Relaxed surfaces of La3Rh3Sb4 (I-43d)

Miller indices refer to the conventional cell with roughly a = 9.8 Å. A slab's termination, or an adsorbate's site, needn't be the most stable one. Unless it was free, the lattice is the bulk crystal's, which may come from another functional.

A (110) slab (12 La, 12 Rh and 16 Sb atoms), relaxed in r2SCAN:
40
Lattice="8.6247 0 0 -2.8749 8.1314 0 0 0 29.724" pbc="T T F"
Sb 5.33 3.639 8.268
Sb 1.049 1.407 8.696
La 1.947 4.534 8.871
Rh -0.767 3.287 8.993
Rh 3.568 2.023 9.421
La -2.221 6.387 9.731
Sb 1.074 7.488 10.043
La 6.492 1.502 10.58
Rh 3.63 6.555 10.768
Sb 4.243 3.989 11.219
Sb -0.149 4.113 11.405
La 2.159 1.552 12.014
Rh -0.658 6.658 12.15
Sb 5.367 7.562 12.606
La 2.233 6.054 13.008
Rh -0.67 2.108 13.175
Sb 5.254 1.335 13.764
La 6.351 4.551 13.924
Rh 3.578 3.447 14.025
Sb -0.372 7.201 14.823
Sb 1.066 3.136 14.901
Rh 2.141 7.513 15.699
La 7.788 0.486 15.8
Sb 3.817 5.401 15.96
Rh -2.108 6.174 16.549
La 3.671 1.988 16.716
Sb 6.804 3.496 17.118
Rh 0.779 2.592 17.574
La 0.722 5.617 17.711
Sb 1.288 0.047 18.319
Sb 2.805 8.055 18.505
Rh 5.067 2.49 18.956
La 5.054 5.568 19.144
Sb 2.511 3.422 19.681
La -0.784 2.321 19.994
Rh 2.131 6.089 20.303
Rh -2.204 7.353 20.731
La 3.385 0.468 20.853
Sb -0.388 5.473 21.028
Sb 3.893 7.705 21.456

A (110) slab (12 La, 12 Rh and 16 Sb atoms), relaxed in r2SCAN with the first 15 atoms held:
40
Lattice="8.6247 0 0 -2.8749 8.1314 0 0 0 28.8438" pbc="T T F"
Rh 3.594 2.033 12.221
La -2.156 6.099 12.221
Sb 1.002 7.515 12.914
La 6.469 1.525 13.102
Rh 3.594 6.607 13.102
Sb -0.13 4.066 13.982
Sb 4.182 4.066 13.982
La 2.156 1.525 14.862
Rh -0.719 6.607 14.862
Sb 5.314 7.515 15.049
Rh -0.719 2.033 15.742
La 2.156 6.099 15.742
Sb 5.314 1.417 16.435
Rh 3.594 3.557 16.623
La 6.469 4.574 16.623
Sb 2.399 3.347 7.774
La 5.024 5.373 7.964
Rh 4.977 2.856 8.07
La -0.557 2.104 8.849
Rh 2.138 5.776 8.871
Sb -0.506 5.585 9.283
La 3.569 0.6 9.536
Rh -2.239 7.576 9.831
Sb 3.745 7.353 10.337
Sb 5.339 3.281 10.59
Rh -0.698 3.569 11.226
La 2.146 4.607 11.287
Sb 1.021 1.434 11.613
Sb 1.04 3.229 17.425
Sb -0.415 7.236 17.568
La 7.753 0.683 18.533
Rh 2.038 7.796 18.47
Sb 3.927 5.71 18.597
La 3.883 2.454 19.26
Rh -2.056 6.173 19.284
Rh 0.634 2.424 19.924
La 0.915 5.322 20.029
Sb 6.839 3.624 20.1
Sb 1.733 0.147 20.68
Sb 4.583 0.028 21.183

A (211) slab (18 La, 18 Rh and 24 Sb atoms), relaxed in r2SCAN with the first 20 atoms held:
60
Lattice="8.6247 0 0 0 14.084 0 0 0 26.9287" pbc="T T F"
Sb 8.189 1.067 11.886
Sb 3.877 5.975 11.886
La 5.031 2.641 11.994
La 0.719 4.401 11.994
Rh 2.156 1.761 12.502
Rh 6.469 5.282 12.502
La 2.156 8.803 12.502
La 6.469 12.324 12.502
Rh 7.906 9.683 13.01
Rh 3.594 11.443 13.01
Sb 3.877 0 13.734
Sb 8.189 7.042 13.734
Sb 5.314 9.496 13.919
Sb 1.002 11.63 13.919
Rh 6.469 0.88 14.027
Rh 2.156 6.162 14.027
Sb 2.745 3.521 14.535
Sb 7.057 3.521 14.535
La 0.719 0.88 15.043
La 5.031 6.162 15.043
Sb 5.212 8.294 7.753
Sb 0.9 12.832 7.753
La 2.024 9.794 8.093
La 6.336 11.332 8.093
La 8.164 1.722 8.646
La 3.852 5.32 8.646
Rh 7.753 8.639 8.705
Rh 3.44 12.487 8.705
Rh 5.093 2.622 9.234
Rh 0.781 4.42 9.234
Sb 5.361 0.031 9.463
Sb 1.048 7.011 9.463
Sb 2.485 2.513 9.862
Sb 6.798 4.529 9.862
Rh 3.492 7.96 9.879
Rh 7.804 13.166 9.879
Sb 8.507 10.548 10.494
Sb 4.195 10.578 10.494
La 6.425 7.965 10.961
La 2.113 13.161 10.961
Sb 2.434 8.145 15.827
Sb 6.746 12.981 15.827
La 7.738 9.783 16.15
La 3.425 11.343 16.15
La 4.979 1.798 16.427
La 0.667 5.244 16.427
Rh 4.943 8.654 16.961
Rh 0.63 12.472 16.961
Rh 2.149 2.726 17.173
Rh 6.461 4.316 17.173
Sb 2.52 0.067 17.824
Sb 6.832 6.975 17.824
Rh 0.633 8.188 17.762
Rh 4.945 12.938 17.762
Sb 8.217 2.488 17.959
Sb 3.905 4.554 17.959
Sb 1.045 10.571 18.834
Sb 5.357 10.555 18.834
La 3.283 7.881 18.893
La 7.595 13.245 18.893

A (321) slab (24 La, 24 Rh and 32 Sb atoms), relaxed in r2SCAN with the first 34 atoms held:
80
Lattice="8.6247 0 0 -2.8749 21.5137 0 0 0 25.8332" pbc="T T F"
Rh 5.031 14.791 11.147
La 3.594 17.48 11.147
Sb 5.314 20.373 11.076
Sb 5.314 12.061 11.359
La 5.031 0.384 11.48
La 6.469 5.763 11.48
Sb -0.13 8.452 11.48
Sb 4.182 8.452 11.48
Rh -0.719 11.141 11.48
Rh 0.719 16.519 11.48
La 0.719 2.113 11.812
Rh -0.719 20.937 11.812
Sb 3.877 3.678 12.004
Sb 2.439 14.435 12.004
Sb -1.873 16.531 12.407
Rh 6.469 2.881 12.478
La 2.156 10.949 12.478
Sb 1.002 18.976 12.69
La 2.156 6.339 13.143
Rh 3.594 19.785 13.143
Sb -0.436 12.69 13.738
Rh -0.719 7.107 13.809
La 6.469 9.796 13.809
Sb -0.436 4.377 14.021
Sb 2.745 0.768 14.141
Sb 7.057 0.768 14.141
Rh 2.156 3.458 14.141
Rh 3.594 8.836 14.141
La 5.031 14.214 14.141
La -2.156 19.593 14.141
Rh 2.156 13.254 14.474
La 0.719 15.943 14.474
Sb 5.314 6.752 14.665
Sb 3.877 17.509 14.665
La 8.012 0.07 8.177
Rh 0.937 13.693 8.188
Sb 5.185 6.827 8.45
Sb 2.603 19.614 8.452
La 3.849 3.742 8.676
Sb 0.551 16.201 8.712
Rh 5.126 0.697 8.762
La 2.043 8.181 8.974
Sb 0.913 11.178 9.043
La 3.263 13.634 9.002
Rh 4.979 18.697 9.036
Sb 6.04 16.272 9.078
Rh 0.676 2.666 9.157
Sb 2.488 0.789 9.279
La 6.333 9.749 9.301
Rh -0.904 6.938 9.38
Sb 6.697 2.67 9.694
Sb 1.019 5.19 9.697
La -0.468 18.983 9.743
Rh 3.487 10.637 10.021
Rh 3.455 5.945 10.419
La -0.537 13.868 10.655
Sb 1.006 8.88 14.931
La 4.977 3.358 15.04
Sb 3.754 11.207 15.53
Rh -2.235 16.731 15.511
La 2.058 20.115 15.656
Rh 6.689 12.37 15.97
La 0.431 2.239 16.369
Sb 2.229 4.985 16.485
Rh 2.088 17.036 16.562
Rh -1.101 20.692 16.595
La -0.659 6.652 16.811
La 0.647 11.898 16.763
Sb -0.356 18.16 16.785
Rh 6.128 1.329 16.88
Rh 4.742 5.481 16.877
Sb 2.978 14.55 16.86
La 3.55 8.179 17.02
Sb 3.496 1.095 17.13
Sb 5.982 14.561 17.215
Rh 0.126 9.069 17.33
Sb 6.353 10.134 17.316
Sb 4.969 20.858 17.272
La 4.926 17.599 17.624
Sb 6.399 3.778 17.955

A (111) slab (24 La, 24 Rh and 32 Sb atoms), relaxed in r2SCAN with the first 33 atoms held:
80
Lattice="14.084 0 0 7.042 12.1971 0 0 0 26.2906" pbc="T T F"
Sb 15.151 3.45 10.978
Sb 9.496 9.548 10.978
Sb 17.605 11.397 10.978
Sb 14.084 8.131 11.283
La 2.641 0.508 12.132
Rh 5.282 2.033 12.132
La 12.324 2.033 12.132
Rh 9.683 3.557 12.132
Rh 6.162 6.607 12.132
La 6.162 9.656 12.132
Sb 11.63 5.482 12.415
Sb 17.605 7.331 12.415
Sb 13.017 11.581 12.415
Sb 7.042 4.066 12.721
Rh 14.964 2.541 13.57
La 14.964 5.59 13.57
La 11.443 8.64 13.57
Rh 8.803 10.164 13.57
La 15.845 10.164 13.57
Rh 18.485 11.689 13.57
Sb 9.496 1.417 13.853
Sb 3.521 3.265 13.853
Sb 8.109 7.515 13.853
Sb 0 0 14.158
La 6.162 1.525 15.007
La 9.683 4.574 15.007
La 5.282 6.099 15.007
Rh 12.324 6.099 15.007
Rh 16.725 7.623 15.007
Rh 13.204 10.672 15.007
Sb 13.017 3.45 15.29
Sb 18.672 9.548 15.29
Sb 10.563 11.397 15.29
Sb 7.042 4.066 7.756
La 11.254 0.256 8.096
Rh 8.595 2.022 8.125
La 1.637 2.323 8.096
Rh 4.496 3.743 8.125
Sb 16.499 5.463 8.088
Rh 8.035 6.432 8.125
Sb 10.566 7.374 8.088
La 8.235 9.618 8.096
Sb 15.187 11.557 8.088
La 13.095 5.525 9.325
La 16.836 8.578 9.325
La 12.322 10.291 9.325
Rh 13.115 2.447 9.394
Rh 19.491 10.134 9.394
Rh 9.646 11.813 9.394
Sb 4.558 1.468 9.48
Sb 10.534 3.214 9.48
Sb 6.034 7.516 9.48
Sb 0 0 9.714
Rh 15.74 6.125 10.62
Rh 11.519 7.701 10.62
Rh 14.994 10.568 10.62
La 7.899 1.506 10.668
La 4.397 4.603 10.668
La 8.83 6.088 10.668
Sb 14.084 8.131 15.761
La 11.367 0.452 16.466
La 1.75 2.127 16.466
Rh 8.796 2.064 16.55
Rh 4.432 3.547 16.55
Rh 7.898 6.585 16.55
La 8.009 9.618 16.466
Sb 16.604 5.499 16.885
Sb 10.545 7.266 16.885
Sb 15.104 11.629 16.885
Sb 7.042 4.066 17.015
Rh 12.912 2.29 17.649
Rh 19.729 10.038 17.649
Rh 9.611 12.067 17.649
La 13.137 5.493 17.688
La 16.842 8.63 17.688
La 12.273 10.27 17.688
Sb 4.641 1.423 18.097
Sb 10.531 3.308 18.097
Sb 5.954 7.466 18.097
Sb 0 0 18.436
